Relaxed structures: Ca4Fe4P4CN3

In Ca4Fe4P4CN3, every Fe atom was replaced by Al or Mn. Each began in the structure of Ca4Fe4P4CN3, and the atoms and the lattice relaxed within its symmetry.

Ca4Fe4P4CN3 (I4mm), relaxed in PBEsol:
{"group": "I4mm", "cell": {"a": 5.121, "c": 16.237}, "sites": [["C", "2a", 0, 0, 0.071], ["Ca", "2a", 0, 0, 0.4276], ["Ca", "2a", 0, 0, 0.9216], ["Ca", "4b", 0, 0.5, 0.0726], ["Fe", "8c", 0.249, 0.249, 0.2512], ["N", "2a", 0, 0, 0.5756], ["N", "4b", 0, 0.5, 0.4263], ["P", "2a", 0, 0, 0.1748], ["P", "2a", 0, 0, 0.6767], ["P", "4b", 0, 0.5, 0.3251]]}

Ca4Al4P4CN3 (I4mm), held on the lattice of Ca4Fe4P4CN3, relaxed in PBEsol:
{"group": "I4mm", "cell": {"a": 5.121, "c": 16.237}, "sites": [["Al", "8c", 0.2486, 0.2486, 0.7507], ["C", "2a", 0, 0, 0.0603], ["Ca", "2a", 0, 0, 0.4272], ["Ca", "2a", 0, 0, 0.9236], ["Ca", "4b", 0, 0.5, 0.0735], ["N", "2a", 0, 0, 0.5606], ["N", "4b", 0, 0.5, 0.4386], ["P", "2a", 0, 0, 0.1622], ["P", "2a", 0, 0, 0.6593], ["P", "4b", 0, 0.5, 0.3399]]}
